Relaxed structures from a DFT study of the reaction Al* + WF6(g) → [1 W in Al's place, with 3 F adsorbed]* + AlF3(g) at a top Al atom (originally bonded to 3 O) on bare amorphous Al2O3

They can include metastable forms and reference structures, such as a clean host or a free molecule. Learned potentials proposed many of the starting structures, and made any amorphous part.

A slab (Al35F3H6O57W), relaxed in r2SCAN+rVV10 with the first 52 atoms held:
102
Lattice="10.3634 0 0 -0.0736 10.699 0 0 0 30" pbc="T T F"
H 0.559 4.656 6
H 9.607 0.713 6.199
H 5.632 10.403 6.731
O 0.467 5.129 6.829
O 9.748 10.666 6.761
H 9.216 6.821 7.071
O 5.081 10.394 7.52
H 5.85 3.325 7.611
H 1.074 0.032 7.696
O 8.667 6.339 7.703
O 9.895 2.857 7.856
O 7.309 9.059 7.923
O 7.394 1.112 8.008
O 5.21 2.731 8.013
O 2.407 3.369 8.13
Al 9.449 4.684 8.081
Al 1.776 5.05 8.104
O 2.843 6.349 8.106
Al 8.641 10.293 8.097
O 1.708 0.529 8.281
Al 1.059 2.227 8.485
Al 5.694 1.061 8.626
O 7.882 4.029 8.639
O 9.609 8.793 8.656
Al 8.473 2.212 8.85
Al 5.698 9.097 8.78
Al 8.071 7.672 8.858
O 3.776 9.044 9.201
Al 3.864 3.176 9.336
O 0.419 4.942 9.326
O 9.387 0.712 9.424
Al 3.141 7.388 9.432
O 4.031 1.361 9.509
O 6.329 7.542 9.528
Al 2.936 10.63 9.5
O 5.972 10.427 9.972
Al 6.879 4.149 10.114
O 0.801 2.328 10.245
O 5.134 4.168 10.174
Al 10.305 8.272 10.16
O 1.593 7.613 10.329
O 9.011 7.104 10.36
O 7.605 2.534 10.503
O 2.728 4.054 10.619
Al 0.226 0.58 10.739
O 4.096 6.629 10.674
Al 0.954 4.024 10.781
O 1.936 10.629 10.955
O 7.274 5.504 11.122
Al 5.875 6.843 11.183
O 9.971 9.604 11.252
Al 4.009 4.947 11.604
Al 8.943 6.023 11.75
Al 5.851 10.143 11.694
Al 8.11 1.862 12.008
O 10.149 4.643 11.988
Al 1.848 7.181 12.048
O 9.782 1.35 12.165
O 6.254 8.415 12.157
O 7.232 0.394 12.473
O 0.133 7.337 12.5
O 2.454 5.624 12.617
O 5.2 5.979 12.646
O 4.356 10.511 12.621
Al 2.453 10.386 12.689
O 4.568 3.491 12.805
Al 10.064 8.993 12.898
O 2.582 8.492 12.975
O 2.217 1.434 13.321
O 7.589 2.855 13.377
O 8.525 5.871 13.471
O 0.776 10.201 13.575
Al 0.381 1.286 13.703
Al 3.42 2.586 13.834
Al 6.884 8.37 13.823
O 8.531 9.021 13.759
Al 9.869 4.641 13.868
Al 5.932 3.118 14.044
Al 7.863 10.646 14.087
O 10.332 2.965 14.195
Al 2.398 5.313 14.354
Al 5.12 6.035 14.355
Al 4.771 10.696 14.41
O 4.857 1.741 14.561
O 6.347 9.91 14.627
Al 2.812 8.308 14.737
O 9.162 0.921 14.781
O 0.715 5.679 14.805
O 2.865 3.806 14.892
O 6.07 4.659 14.927
O 3.518 6.634 14.918
O 6.47 7.074 14.866
Al 8.642 2.647 14.959
Al 7.641 5.649 14.996
O 3.563 9.758 15.162
O 8.761 4.358 15.423
O 1.252 8.05 15.645
F 7.129 2.247 15.729
O 8.911 6.902 15.962
W 0.236 6.759 16.353
F 0.867 5.318 17.324
F 0.161 7.596 18.007

A slab (Al35F3H6O57W), relaxed in r2SCAN+rVV10 with the first 52 atoms held:
102
Lattice="10.3634 0 0 -0.0736 10.699 0 0 0 30" pbc="T T F"
H 0.559 4.656 6
H 9.607 0.713 6.199
H 5.632 10.403 6.731
O 0.467 5.129 6.829
O 9.748 10.666 6.761
H 9.216 6.821 7.071
O 5.081 10.394 7.52
H 5.85 3.325 7.611
H 1.074 0.032 7.696
O 8.667 6.339 7.703
O 9.895 2.857 7.856
O 7.309 9.059 7.923
O 7.394 1.112 8.008
O 5.21 2.731 8.013
O 2.407 3.369 8.13
Al 9.449 4.684 8.081
Al 1.776 5.05 8.104
O 2.843 6.349 8.106
Al 8.641 10.293 8.097
O 1.708 0.529 8.281
Al 1.059 2.227 8.485
Al 5.694 1.061 8.626
O 7.882 4.029 8.639
O 9.609 8.793 8.656
Al 8.473 2.212 8.85
Al 5.698 9.097 8.78
Al 8.071 7.672 8.858
O 3.776 9.044 9.201
Al 3.864 3.176 9.336
O 0.419 4.942 9.326
O 9.387 0.712 9.424
Al 3.141 7.388 9.432
O 4.031 1.361 9.509
O 6.329 7.542 9.528
Al 2.936 10.63 9.5
O 5.972 10.427 9.972
Al 6.879 4.149 10.114
O 0.801 2.328 10.245
O 5.134 4.168 10.174
Al 10.305 8.272 10.16
O 1.593 7.613 10.329
O 9.011 7.104 10.36
O 7.605 2.534 10.503
O 2.728 4.054 10.619
Al 0.226 0.58 10.739
O 4.096 6.629 10.674
Al 0.954 4.024 10.781
O 1.936 10.629 10.955
O 7.274 5.504 11.122
Al 5.875 6.843 11.183
O 9.971 9.604 11.252
Al 4.009 4.947 11.604
Al 5.89 10.097 11.693
Al 8.888 6.119 11.799
Al 8.123 1.818 11.994
Al 1.878 7.178 12.042
O 10.1 4.675 12.069
O 6.297 8.388 12.12
O 9.824 1.387 12.17
O 7.294 0.335 12.414
O 0.164 7.318 12.512
O 2.444 5.604 12.627
O 4.394 10.522 12.588
O 4.543 3.481 12.746
O 5.168 5.994 12.668
Al 2.515 10.393 12.68
Al 10.118 8.988 12.896
O 2.63 8.483 12.95
O 2.257 1.427 13.314
O 8.104 6.544 13.329
O 7.559 2.757 13.397
O 0.844 10.177 13.568
Al 0.414 1.216 13.717
Al 7.121 8.135 13.709
Al 3.455 2.562 13.844
O 8.639 9.056 13.79
Al 5.913 3.192 13.907
Al 10.205 4.506 13.872
Al 7.859 10.596 14.061
O 0.126 2.87 14.324
Al 2.503 5.351 14.376
Al 5.146 6.119 14.387
Al 4.853 10.687 14.374
O 4.96 1.763 14.529
O 6.377 9.84 14.554
O 9.148 0.918 14.71
Al 2.844 8.364 14.716
O 6.113 4.691 14.84
O 0.815 5.683 14.829
Al 8.689 2.66 14.915
O 2.938 3.823 14.882
O 8.805 4.489 14.938
Al 7.63 5.768 14.866
O 3.54 6.69 14.944
O 6.412 7.155 15.007
O 3.55 9.846 15.102
O 1.27 8.09 15.609
O 8.965 6.855 15.948
F 7.511 2.466 16.104
W 0.285 6.807 16.36
F 0.887 5.362 17.342
F 0.186 7.665 17.992

A slab (Al35F3H6O57W), relaxed in r2SCAN+rVV10 with the first 52 atoms held:
102
Lattice="10.3634 0 0 -0.0736 10.699 0 0 0 30" pbc="T T F"
H 0.559 4.656 6
H 9.607 0.713 6.199
H 5.632 10.403 6.731
O 0.467 5.129 6.829
O 9.748 10.666 6.761
H 9.216 6.821 7.071
O 5.081 10.394 7.52
H 5.85 3.325 7.611
H 1.074 0.032 7.696
O 8.667 6.339 7.703
O 9.895 2.857 7.856
O 7.309 9.059 7.923
O 7.394 1.112 8.008
O 5.21 2.731 8.013
O 2.407 3.369 8.13
Al 9.449 4.684 8.081
Al 1.776 5.05 8.104
O 2.843 6.349 8.106
Al 8.641 10.293 8.097
O 1.708 0.529 8.281
Al 1.059 2.227 8.485
Al 5.694 1.061 8.626
O 7.882 4.029 8.639
O 9.609 8.793 8.656
Al 8.473 2.212 8.85
Al 5.698 9.097 8.78
Al 8.071 7.672 8.858
O 3.776 9.044 9.201
Al 3.864 3.176 9.336
O 0.419 4.942 9.326
O 9.387 0.712 9.424
Al 3.141 7.388 9.432
O 4.031 1.361 9.509
O 6.329 7.542 9.528
Al 2.936 10.63 9.5
O 5.972 10.427 9.972
Al 6.879 4.149 10.114
O 0.801 2.328 10.245
O 5.134 4.168 10.174
Al 10.305 8.272 10.16
O 1.593 7.613 10.329
O 9.011 7.104 10.36
O 7.605 2.534 10.503
O 2.728 4.054 10.619
Al 0.226 0.58 10.739
O 4.096 6.629 10.674
Al 0.954 4.024 10.781
O 1.936 10.629 10.955
O 7.274 5.504 11.122
Al 5.875 6.843 11.183
O 9.971 9.604 11.252
Al 4.009 4.947 11.604
Al 5.876 10.142 11.7
Al 8.926 6.032 11.78
O 10.19 4.688 11.932
Al 8.097 1.814 12.006
O 9.792 1.405 12.147
Al 1.801 7.18 12.065
O 6.277 8.405 12.155
O 0.049 7.331 12.524
O 7.228 0.377 12.561
O 5.212 5.944 12.633
O 4.369 10.549 12.572
O 4.504 3.485 12.718
O 2.418 5.638 12.675
Al 2.47 10.377 12.693
O 2.595 8.487 12.919
Al 10.021 9.03 12.928
O 2.192 1.497 13.306
O 7.556 2.826 13.393
O 0.805 10.214 13.508
O 8.569 5.577 13.565
Al 0.406 1.285 13.671
Al 10.12 4.703 13.726
Al 3.383 2.637 13.839
Al 6.875 8.394 13.835
Al 5.859 3.177 13.854
O 8.512 9.061 13.861
O 10.233 3.043 14.236
Al 7.853 0.008 14.317
Al 5.131 6.044 14.342
Al 4.824 0.054 14.358
O 4.863 1.806 14.508
Al 2.391 5.426 14.468
O 9.334 0.856 14.711
Al 2.791 8.362 14.701
O 6.247 9.851 14.652
O 6.526 7.025 14.803
Al 8.632 2.491 14.872
O 2.91 3.888 14.889
O 6.051 4.612 14.889
O 0.692 5.663 14.874
O 3.583 6.715 14.917
O 3.432 9.905 15.012
Al 7.626 5.571 15.073
F 7.252 1.462 15.496
O 1.265 8.066 15.499
F 8.306 3.926 15.799
O 8.789 6.354 16.157
W 0.118 6.971 16.423
F 9.866 8.41 17.423
O 0.936 6.073 17.603

A slab (Al35F3H6O57W), relaxed in r2SCAN+rVV10 with the first 52 atoms held:
102
Lattice="10.3634 0 0 -0.0736 10.699 0 0 0 30" pbc="T T F"
H 0.559 4.656 6
H 9.607 0.713 6.199
H 5.632 10.403 6.731
O 0.467 5.129 6.829
O 9.748 10.666 6.761
H 9.216 6.821 7.071
O 5.081 10.394 7.52
H 5.85 3.325 7.611
H 1.074 0.032 7.696
O 8.667 6.339 7.703
O 9.895 2.857 7.856
O 7.309 9.059 7.923
O 7.394 1.112 8.008
O 5.21 2.731 8.013
O 2.407 3.369 8.13
Al 9.449 4.684 8.081
Al 1.776 5.05 8.104
O 2.843 6.349 8.106
Al 8.641 10.293 8.097
O 1.708 0.529 8.281
Al 1.059 2.227 8.485
Al 5.694 1.061 8.626
O 7.882 4.029 8.639
O 9.609 8.793 8.656
Al 8.473 2.212 8.85
Al 5.698 9.097 8.78
Al 8.071 7.672 8.858
O 3.776 9.044 9.201
Al 3.864 3.176 9.336
O 0.419 4.942 9.326
O 9.387 0.712 9.424
Al 3.141 7.388 9.432
O 4.031 1.361 9.509
O 6.329 7.542 9.528
Al 2.936 10.63 9.5
O 5.972 10.427 9.972
Al 6.879 4.149 10.114
O 0.801 2.328 10.245
O 5.134 4.168 10.174
Al 10.305 8.272 10.16
O 1.593 7.613 10.329
O 9.011 7.104 10.36
O 7.605 2.534 10.503
O 2.728 4.054 10.619
Al 0.226 0.58 10.739
O 4.096 6.629 10.674
Al 0.954 4.024 10.781
O 1.936 10.629 10.955
O 7.274 5.504 11.122
Al 5.875 6.843 11.183
O 9.971 9.604 11.252
Al 4.009 4.947 11.604
Al 5.849 10.146 11.69
Al 8.932 6.027 11.776
O 10.178 4.66 11.945
Al 8.101 1.848 12.009
Al 1.828 7.175 12.059
O 9.787 1.398 12.156
O 6.239 8.415 12.153
O 7.25 0.369 12.476
O 0.08 7.311 12.5
O 5.213 5.95 12.633
O 4.362 10.559 12.595
O 2.433 5.632 12.668
Al 2.454 10.395 12.699
O 4.526 3.491 12.76
O 2.577 8.504 12.932
Al 10.062 8.992 12.909
O 2.177 1.488 13.324
O 7.546 2.809 13.411
O 8.556 5.62 13.546
O 0.773 10.224 13.538
Al 0.368 1.297 13.699
Al 10.078 4.685 13.749
Al 3.382 2.63 13.845
Al 6.848 8.383 13.823
O 8.516 8.991 13.773
Al 5.871 3.157 13.944
Al 7.853 10.625 14.116
O 10.21 3.017 14.261
Al 5.119 6.023 14.343
Al 4.842 0.05 14.386
O 4.846 1.792 14.543
Al 2.366 5.409 14.462
O 6.319 9.911 14.623
O 9.215 0.869 14.732
Al 2.811 8.341 14.713
O 6.48 7.051 14.815
Al 8.581 2.535 14.947
O 2.879 3.871 14.891
O 6.076 4.633 14.915
O 0.67 5.67 14.857
O 3.567 6.687 14.913
Al 7.634 5.64 15.07
O 3.507 9.845 15.067
O 1.277 8.072 15.504
F 8.464 4.121 15.731
F 7.197 1.936 15.773
O 8.772 6.532 16.113
W 0.133 6.99 16.442
F 10.003 8.393 17.549
O 0.91 5.98 17.559
